Relaxed surfaces of ZrNb2 (I4/mmm)

Miller indices refer to the conventional cell with roughly a = 3.4 Å, c = 10.3 Å. A slab's termination, or an adsorbate's site, needn't be the most stable one. Unless it was free, the lattice is the bulk crystal's, which may come from another functional.

A (001) slab (4 Nb and 2 Zr atoms), relaxed in r2SCAN with the first 3 atoms held:
6
Lattice="3.3824 0 0 0 3.3824 0 0 0 23.4616" pbc="T T F"
Nb 0 0 6.393
Nb 1.691 1.691 7.687
Zr 0 0 9.537
Nb 1.691 1.691 11.403
Nb 0 0 12.904
Zr 1.691 1.691 14.552

A (001) slab with H added as an adsorbate (1 H, 16 Nb and 8 Zr atoms), relaxed in r2SCAN with the first 12 atoms held:
25
Lattice="6.7648 0 0 0 6.7648 0 0 0 23.4616" pbc="T T F"
Nb 0 0 6.393
Nb 3.382 0 6.393
Nb 0 3.382 6.393
Nb 3.382 3.382 6.393
Nb 1.691 1.691 7.687
Nb 5.074 1.691 7.687
Nb 1.691 5.074 7.687
Nb 5.074 5.074 7.687
Zr 0 0 9.537
Zr 3.382 0 9.537
Zr 0 3.382 9.537
Zr 3.382 3.382 9.537
Nb 1.687 1.687 11.397
Nb 5.078 1.687 11.4
Nb 1.687 5.078 11.393
Nb 5.078 5.077 11.397
Nb 0.004 3.38 12.901
Nb 3.382 3.383 12.881
Nb 0.002 6.763 12.933
Nb 3.384 6.761 12.901
Zr 1.709 1.698 14.556
Zr 5.062 1.703 14.554
Zr 1.705 5.06 14.558
Zr 5.067 5.056 14.556
H 0.005 6.759 14.961

A (001) slab with H added as an adsorbate (1 H, 16 Nb and 8 Zr atoms), relaxed in r2SCAN with the first 12 atoms held:
25
Lattice="6.7648 0 0 0 6.7648 0 0 0 23.4616" pbc="T T F"
Zr 1.691 1.691 6.393
Zr 5.074 1.691 6.393
Zr 1.691 5.074 6.393
Zr 5.074 5.074 6.393
Nb 0 0 8.042
Nb 3.382 0 8.042
Nb 0 3.382 8.042
Nb 3.382 3.382 8.042
Nb 1.691 1.691 9.537
Nb 5.074 1.691 9.537
Nb 1.691 5.074 9.537
Nb 5.074 5.074 9.537
Zr 0.003 0.003 11.391
Zr 3.38 0.003 11.391
Zr 0.003 3.38 11.391
Zr 3.38 3.38 11.391
Nb 1.691 1.691 13.231
Nb 5.074 5.074 13.2
Nb 5.074 1.691 13.271
Nb 1.691 5.074 13.271
Nb 0.001 0.001 14.551
Nb 3.381 0.001 14.551
Nb 0.001 3.381 14.551
Nb 3.381 3.381 14.551
H 1.691 1.691 15.184
